Relaxed crystal structures

Cs2MnI4 (P21/m), relaxed in r2SCAN+rVV10:
{"group": "P2_1/m", "cell": {"a": 7.701, "b": 8.172, "c": 10.931, "beta": 110.37}, "sites": [["Mn", "2e", 0.183, 0.25, 0.2776], ["Cs", "2e", 0.1938, 0.75, 0.5323], ["Cs", "2e", 0.3179, 0.75, 0.0963], ["I", "2e", 0.3514, 0.25, 0.5414], ["I", "2e", 0.414, 0.25, 0.1432], ["I", "4f", 0.9561, 0.9911, 0.2123]]}

MnThI6 (R-3), relaxed in r2SCAN+rVV10:
{"group": "R-3", "cell": {"a": 7.331, "c": 20.433}, "sites": [["Mn", "3a", 0, 0, 0], ["Th", "3b", 0, 0, 0.5], ["I", "18f", 0.3293, 0.3217, 0.0804]]}

MnThI6 (R3), relaxed in r2SCAN+rVV10:
{"group": "R3", "cell": {"a": 7.382, "c": 20.821}, "sites": [["Mn", "3a", 0, 0, 0], ["Th", "3a", 0, 0, 0.3326], ["I", "9b", 0.3178, 0.3177, 0.0834], ["I", "9b", -0.0037, 0.3158, 0.9164]]}

Cs2MnI4 (I-42m), relaxed in r2SCAN+rVV10:
{"group": "I-42m", "cell": {"a": 8.88, "c": 8.186}, "sites": [["Mn", "2a", 0, 0, 0], ["Cs", "4c", 0, 0.5, 0], ["I", "8i", 0.1661, 0.1661, 0.2138]]}

Cs2MnAt4 (I-42m), relaxed in r2SCAN+rVV10:
{"group": "I-42m", "cell": {"a": 9.065, "c": 8.321}, "sites": [["Mn", "2a", 0, 0, 0], ["Cs", "4c", 0, 0.5, 0], ["At", "8i", 0.1677, 0.1677, 0.2189]]}
